Relaxed surfaces of Rb2PtC4N4 (Imma)

Miller indices refer to the conventional cell with roughly a = 7.4 Å, b = 11.2 Å, c = 11.2 Å. A slab's termination, or an adsorbate's site, needn't be the most stable one. Unless it was free, the lattice is the bulk crystal's, which may come from another functional.

A (101) slab (16 C, 16 N, 4 Pt and 8 Rb atoms), relaxed in r2SCAN with the first 18 atoms held:
44
Lattice="8.7333 0 0 -1.6007 8.5854 0 0 0 28.6632" pbc="T T F"
Pt 2.782 1.317 12.6
C 4.047 2.84 12.6
N 4.791 3.735 12.6
N -0.828 7.484 12.6
C -0.084 8.379 12.6
C 4.007 0.299 13.774
Rb 5.355 6.434 13.976
N 7.83 4.378 14.145
N 3.094 8.312 14.518
C -0.109 3.718 14.682
N 7.921 0.215 15.698
C -0.068 1.11 15.698
Pt 1.197 2.633 15.698
Rb 5.564 2.633 15.698
C 2.463 4.156 15.698
N 3.206 5.051 15.698
Rb 0.397 6.926 15.698
C 2.503 1.548 16.713
N 2.106 1.878 7.987
C 2.909 1.211 8.499
Pt 4.252 0.095 9.426
C 5.468 1.658 9.424
N 6.137 2.61 9.428
N 0.524 6.366 9.428
C 1.338 7.198 9.424
Rb 8.598 0.44 9.513
Rb 3.109 4.345 9.513
C 4.039 7.528 10.25
N 4.882 6.828 10.649
N 0.761 2.995 10.904
Rb 7.287 4.829 11.134
C 1.509 2.374 11.542
N 6.407 5.56 16.889
N 3.304 0.883 17.234
Rb 4.149 7.436 17.366
C 7.111 4.975 17.609
N 6.293 1.559 18.782
C 7.065 2.431 18.789
Pt -0.388 3.95 18.769
C 0.871 5.487 18.789
N 1.587 6.406 18.782
C 0.843 2.928 19.936
Rb 3.678 0.572 20.089
N 1.566 2.327 20.618

A (100) slab (24 C, 24 N, 6 Pt and 12 Rb atoms), relaxed in r2SCAN with the first 26 atoms held:
66
Lattice="11.1616 0 0 0 11.1866 0 0 0 27.0607" pbc="T T F"
Rb 2.79 2.483 11.67
Rb 0 5.593 11.67
Rb 5.581 5.593 11.67
Rb 8.371 8.703 11.67
N 2.79 5.257 13.311
N 8.371 5.93 13.311
C 8.371 4.773 13.435
C 2.79 6.414 13.435
N 0.353 2.797 13.53
N 5.227 2.797 13.53
C 6.391 2.797 13.53
Pt 8.371 2.797 13.53
C 10.352 2.797 13.53
C 0.81 8.39 13.53
Pt 2.79 8.39 13.53
C 4.771 8.39 13.53
N 5.934 8.39 13.53
N 10.808 8.39 13.53
C 8.371 0.82 13.625
C 2.79 10.366 13.625
N 2.79 0.337 13.75
N 8.371 10.85 13.75
Rb 0 0 15.39
Rb 5.581 0 15.39
Rb 2.79 3.11 15.39
Rb 8.371 8.077 15.39
Rb 8.562 8.174 8.146
Rb 5.383 0.24 8.614
N 8.345 10.902 9.302
C 8.451 0.85 9.545
N 5.911 8.45 9.508
N 2.727 0.262 9.668
C 4.756 8.386 9.655
C 2.698 10.289 9.74
Pt 8.456 2.815 9.81
C 10.433 2.896 9.83
Pt 2.782 8.317 9.816
C 6.486 2.815 9.917
C 8.395 4.785 9.912
C 2.874 6.342 9.929
C 0.813 8.248 9.868
N 10.814 8.18 9.886
N 5.328 2.809 10.02
N 0.416 3.039 9.953
N 8.315 5.945 9.961
N 2.955 5.195 10.095
N 2.955 0.399 16.966
N 5.328 2.784 17.041
C 8.395 0.809 17.149
N 0.416 2.554 17.108
C 6.486 2.778 17.144
C 2.874 10.438 17.132
N 8.315 10.835 17.1
C 10.433 2.698 17.23
C 0.813 8.532 17.193
Pt 2.782 8.463 17.245
N 10.814 8.599 17.175
Pt 8.456 2.778 17.251
C 2.698 6.491 17.321
N 2.727 5.331 17.392
C 4.756 8.394 17.405
C 8.451 4.743 17.516
N 5.911 8.33 17.553
N 8.345 5.878 17.759
Rb 5.383 5.353 18.447
Rb 8.562 8.606 18.914

A (211) slab (32 C, 32 N, 8 Pt and 16 Rb atoms), relaxed in r2SCAN with the first 35 atoms held:
88
Lattice="8.7333 0 0 -0.0319 15.8026 0 0 0 28.8214" pbc="T T F"
C 4.629 9.301 11.948
Rb 1.36 12.077 12.363
Pt 5.951 0.003 12.457
Rb 1.569 7.904 12.457
Pt 5.935 7.904 12.457
Rb 1.777 3.732 12.551
C 7.242 6.508 12.966
C 7.217 1.405 13.054
C 7.201 9.306 13.054
C 7.145 14.409 13.138
N 8.036 5.691 13.201
N 7.96 2.228 13.405
N 7.944 10.129 13.405
N 7.833 13.592 13.598
Rb 5.135 11.854 14.14
N 2.437 10.115 14.682
N 2.342 5.677 14.875
N 2.326 13.578 14.875
N 2.267 2.214 15.078
C 3.125 9.298 15.142
C 3.085 6.5 15.226
C 3.069 14.401 15.226
C 3.06 1.396 15.314
Rb 8.525 4.172 15.728
Rb 0 0 15.823
Pt 4.367 0 15.823
Pt 4.351 7.901 15.823
Rb 0.177 11.631 15.917
C 5.641 14.406 16.331
C 5.632 1.401 16.42
C 5.616 9.303 16.42
C 5.576 6.505 16.503
N 6.435 13.589 16.567
N 6.376 2.225 16.771
N 6.36 10.126 16.771
N 5.46 9.974 8.304
N 5.184 2.092 8.449
N 5.543 5.609 8.491
N 5.079 13.818 8.454
C 6.058 1.361 8.68
C 6.285 6.468 8.737
C 6.266 9.225 8.67
C 6.005 14.475 8.701
Rb 3.073 4.238 8.939
Rb 3.275 11.56 9.109
Pt 7.429 0.009 9.155
Pt 7.57 7.867 9.28
Rb 3.039 15.791 9.34
C 0.037 1.398 9.597
C 0.024 14.431 9.582
N 0.898 13.695 9.807
N 0.845 2.197 9.86
C 0.096 6.462 9.872
C 0.118 9.263 9.851
N 0.902 10.025 10.248
N 0.797 5.621 10.274
Rb 6.781 3.911 10.662
N 4.002 2.241 11.441
N 3.894 5.661 11.638
N 3.857 13.558 11.716
C 4.709 1.409 11.84
N 3.846 10.143 11.773
C 4.653 6.494 11.922
C 4.625 14.397 11.955
N 6.27 5.69 16.962
Rb 3.563 3.966 17.384
N 0.782 2.235 18.092
C 1.496 1.409 18.495
N 0.779 13.497 18.477
N 0.706 5.68 18.621
C 1.505 14.385 18.686
C 1.528 6.457 18.895
Rb 7.163 7.867 18.884
N 0.613 10.028 18.986
Rb 6.859 12.118 19.017
Pt 2.786 0.054 19.134
C 1.456 9.225 19.065
Rb 7.194 3.681 19.265
Pt 2.855 7.854 19.359
C 3.999 1.528 19.636
C 4.264 6.523 19.771
C 4.193 9.227 19.839
C 4.076 14.56 19.826
N 4.692 2.422 19.895
N 5.173 5.839 20.009
N 5.001 10.016 20.123
N 4.801 13.761 20.262
Rb 2.562 11.893 20.454

A (110) slab (16 C, 16 N, 4 Pt and 8 Rb atoms), relaxed in r2SCAN with the first 17 atoms held:
44
Lattice="8.7333 0 0 1.5688 8.5913 0 0 0 28.6741" pbc="T T F"
N 0.869 1.163 12.607
C 1.557 0.23 12.71
Rb 3.566 2.974 12.789
Pt 4.351 7.27 12.789
C 5.576 5.718 12.868
N 6.264 4.786 12.972
C 5.616 8.325 13.888
N 9.49 4.273 14.141
Rb 7.341 2.073 14.337
N 4.791 0.354 14.533
C 1.5 4.893 14.786
N 4.866 3.62 15.702
C 4.072 4.464 15.806
Pt 2.766 5.948 15.885
Rb 7.133 5.948 15.885
C 1.46 7.432 15.964
N 9.399 8.276 16.067
N 3.829 6.884 8.161
C 4.615 7.484 8.77
Rb 1.585 8.093 9.498
N 7.992 6.315 9.735
C 2.877 1.405 9.843
N 1.985 2.152 9.843
C 7.175 7.139 9.802
Pt 5.844 8.588 9.863
C 5.524 1.092 10.941
Rb 8.519 3.786 10.933
N 2.235 5.438 11.382
N 6.262 1.719 11.592
C 3.03 6.148 11.842
C 4.029 6.978 17.008
Rb 5.192 1.234 17.244
N 4.758 7.587 17.684
N 7.701 2.912 17.872
C 8.495 3.605 18.365
Rb 0.476 0.356 18.672
C 8.684 6.327 19.148
N 8.053 7.305 19.101
Pt 1.12 4.735 19.268
C 2.286 3.131 19.445
N 2.904 2.148 19.548
C 2.407 5.908 20.21
Rb 5.568 8.026 20.455
N 3.083 6.694 20.738

A (211) slab (64 C, 64 N, 16 Pt and 32 Rb atoms), relaxed in r2SCAN:
176
Lattice="15.8026 0 0 0.0353 17.4666 0 0 0 29.3632" pbc="T T F"
Rb 11.895 4.105 8.396
N 9.964 15.102 8.572
N 10.053 6.358 8.654
N 13.735 6.577 8.838
N 13.942 15.506 8.848
N 5.589 6.312 9.014
N 2.142 6.729 8.951
C 9.232 14.313 9.006
N 5.607 15.03 8.963
N 2.173 15.419 9.008
C 9.238 5.638 9.067
C 14.525 5.773 9.126
C 14.574 14.565 9.102
C 1.437 5.834 9.178
C 6.478 14.296 9.191
C 1.445 14.53 9.191
C 6.467 5.591 9.253
Rb 4.278 0.026 9.544
Rb 4.277 8.823 9.534
Pt 0.1 4.435 9.604
Pt 0.075 13.151 9.572
Pt 7.91 4.333 9.732
Rb 11.602 8.655 9.67
Pt 7.9 13.029 9.71
Rb 11.635 16.98 9.793
C 14.523 3.054 9.94
C 14.475 11.79 9.917
Rb 0.045 8.786 9.951
C 1.446 11.8 10.038
Rb 0.107 17.457 9.983
N 13.711 2.225 10.055
C 1.495 3.102 10.054
N 13.724 10.92 10.102
C 9.36 3.05 10.163
N 2.279 2.283 10.32
N 2.232 10.985 10.312
C 9.306 11.76 10.28
N 10.234 2.307 10.372
C 6.535 3.062 10.364
C 6.509 11.79 10.367
N 10.073 10.982 10.68
N 5.704 2.359 10.778
N 5.671 11.098 10.79
Rb 3.969 13.833 11.294
Rb 3.957 5.162 11.359
N 2.267 7.85 11.992
N 2.301 16.59 12.028
N 5.709 7.965 12.122
N 13.615 7.998 12.085
N 5.737 16.721 12.138
N 10.183 7.96 12.21
N 13.647 16.745 12.204
N 10.143 16.811 12.349
C 1.429 7.169 12.424
C 6.534 7.213 12.448
C 9.342 7.198 12.467
C 14.42 7.243 12.453
C 1.472 15.905 12.472
C 6.549 15.956 12.467
C 9.337 15.999 12.562
C 14.461 15.991 12.553
Rb 12.143 10.609 12.817
Rb 12.076 1.765 12.86
Rb 7.901 1.565 13.025
Pt 7.928 5.92 13.001
Pt 15.801 5.947 13.034
Rb 7.96 10.312 12.954
Pt 7.946 14.677 13.04
Rb 3.783 1.393 13.094
Rb 3.79 10.13 13.092
Pt 0.046 14.692 13.108
C 6.516 4.632 13.517
C 6.543 13.368 13.523
C 1.381 4.638 13.574
C 9.316 4.622 13.555
C 14.381 4.713 13.642
C 1.431 13.376 13.617
C 9.346 13.407 13.633
N 5.688 3.849 13.749
N 5.717 12.581 13.748
C 14.434 13.469 13.75
N 2.201 3.872 13.878
N 10.124 3.851 13.882
N 2.255 12.605 13.897
N 10.171 12.67 13.993
N 13.547 4.02 14.063
N 13.606 12.785 14.198
Rb 11.867 6.786 14.636
Rb 11.872 15.435 14.727
N 10.134 9.435 15.165
N 10.157 0.734 15.3
N 13.568 9.551 15.371
N 5.7 0.882 15.485
N 13.58 0.903 15.481
N 5.681 9.616 15.466
N 2.213 0.906 15.614
C 9.306 8.752 15.613
N 2.22 9.64 15.615
C 9.323 0.041 15.722
C 6.506 8.845 15.746
C 14.393 8.814 15.73
C 1.385 0.122 15.846
C 6.521 0.116 15.789
C 14.388 0.132 15.808
C 1.394 8.852 15.841
Rb 15.803 3.189 16.338
Rb 4.118 3.361 16.269
Pt 7.891 7.529 16.256
Pt 15.793 7.543 16.323
Rb 4.146 12.091 16.271
Pt 7.938 16.274 16.329
Rb 15.779 11.908 16.409
Pt 15.812 16.301 16.362
Rb 11.628 2.99 16.503
Rb 11.597 11.611 16.546
C 9.278 6.23 16.81
C 14.402 6.222 16.801
C 1.388 6.265 16.897
C 6.465 6.316 16.891
C 1.403 15.008 16.915
C 9.319 14.978 16.911
C 14.397 15.023 16.897
C 6.507 15.052 16.94
N 13.596 5.409 17.015
N 2.2 5.5 17.225
N 10.092 5.476 17.16
N 2.227 14.255 17.241
N 13.557 14.261 17.153
N 5.635 5.631 17.335
N 10.125 14.223 17.278
N 5.669 14.371 17.371
Rb 3.98 17.059 18.005
Rb 3.968 8.387 18.07
N 2.198 2.395 18.585
N 2.265 11.122 18.574
N 13.666 11.239 18.684
C 1.367 1.692 18.999
N 13.47 2.447 18.991
N 5.623 2.472 19.043
C 1.428 10.431 18.996
C 14.433 10.461 19.084
N 5.704 11.236 19.051
C 14.344 1.704 19.2
C 6.406 1.653 19.309
N 9.992 2.529 19.308
C 6.49 10.42 19.325
N 10.015 11.301 19.261
C 9.181 1.7 19.423
Rb 7.829 4.764 19.38
C 9.264 10.431 19.446
Rb 7.892 13.435 19.413
Pt 15.794 0.421 19.631
Rb 12.104 5.241 19.57
Pt 0.037 9.192 19.654
Rb 12.138 13.566 19.693
Pt 7.801 0.319 19.759
Rb 3.624 4.728 19.819
Pt 7.861 9.07 19.791
Rb 3.66 13.398 19.829
C 1.47 16.63 20.11
C 6.491 7.691 20.173
C 1.459 7.925 20.172
C 6.5 16.387 20.185
C 9.214 16.448 20.237
C 9.165 7.656 20.261
N 2.348 15.909 20.349
C 14.501 16.583 20.296
N 5.763 6.802 20.355
N 2.33 7.191 20.4
C 14.507 7.908 20.357
N 5.794 15.492 20.412
N 9.797 6.714 20.515
N 10.004 15.644 20.525
N 13.687 15.863 20.709
N 13.775 7.119 20.791
Rb 11.809 0.649 20.967
